Relaxed point defects in Zr2GaC (P63/mmc)

Each is one defect in a periodic cell, named by the atoms that it adds and removes. Nearby atoms may have rearranged, and its site needn't be the most stable one. Unless it was free, the lattice is the bulk crystal's, which may come from another functional.

S in place of one C atom (C17Ga18SZr36), relaxed in r2SCAN:
72
Lattice="-9.997 0 0 4.9985 -8.6577 0 0 0 14.1505" pbc="T T T"
C -3.331 -5.769 0
C 3.331 -5.769 0
C -4.998 -2.886 0.013
C -1.668 -2.888 0
C 1.668 -2.888 0
C -6.662 0 0
C -3.335 0 0
S 0 0 0
Zr 0 -7.695 1.26
Zr -3.221 -7.631 1.339
Zr 3.221 -7.631 1.339
Zr -4.998 -4.794 1.271
Zr -1.665 -4.81 1.26
Zr 1.665 -4.81 1.26
Zr 0 -2.052 1.339
Zr -6.651 -1.932 1.271
Zr -3.346 -1.932 1.271
Ga -4.998 -6.707 3.544
Ga -6.668 -3.85 3.539
Ga -3.329 -3.85 3.539
Ga -8.308 -0.975 3.544
Ga -4.998 -0.959 3.539
Ga -1.689 -0.975 3.544
Ga -1.607 -6.7 3.56
Ga 1.607 -6.7 3.56
Ga 0 -3.916 3.56
Zr -3.332 -7.695 5.804
Zr 0 -7.697 5.82
Zr 3.332 -7.695 5.804
Zr -4.998 -4.81 5.814
Zr -1.667 -4.809 5.82
Zr 1.667 -4.809 5.82
Zr -6.665 -1.924 5.814
Zr -3.332 -1.924 5.814
Zr 0 -1.924 5.804
C -3.335 -5.776 7.075
C 0 -5.772 7.08
C 3.335 -5.776 7.075
C -4.998 -2.886 7.07
C -1.664 -2.882 7.075
C 1.664 -2.882 7.075
C -6.669 0 7.075
C -3.328 0 7.075
C 0 0 7.075
Zr -4.998 -6.733 8.347
Zr -1.666 -6.734 8.337
Zr 1.666 -6.734 8.337
Zr -6.666 -3.848 8.331
Zr -3.331 -3.848 8.331
Zr 0 -3.848 8.337
Zr -8.33 -0.962 8.347
Zr -4.998 -0.961 8.331
Zr -1.667 -0.962 8.347
Ga -3.31 -7.683 10.607
Ga 0 -7.699 10.612
Ga 3.31 -7.683 10.607
Ga -1.669 -4.808 10.612
Ga 1.669 -4.808 10.612
Ga -4.998 -4.742 10.59
Ga -6.606 -1.958 10.59
Ga -3.391 -1.958 10.59
Ga 0 -1.95 10.607
Zr -4.998 -6.605 12.811
Zr -8.22 -1.026 12.811
Zr -1.777 -1.026 12.811
Zr -1.652 -6.726 12.879
Zr 1.652 -6.726 12.879
Zr 0 -3.864 12.879
Zr -6.664 -3.847 12.891
Zr -3.333 -3.847 12.891
Zr -4.998 -0.963 12.891
C 0 -5.772 14.138
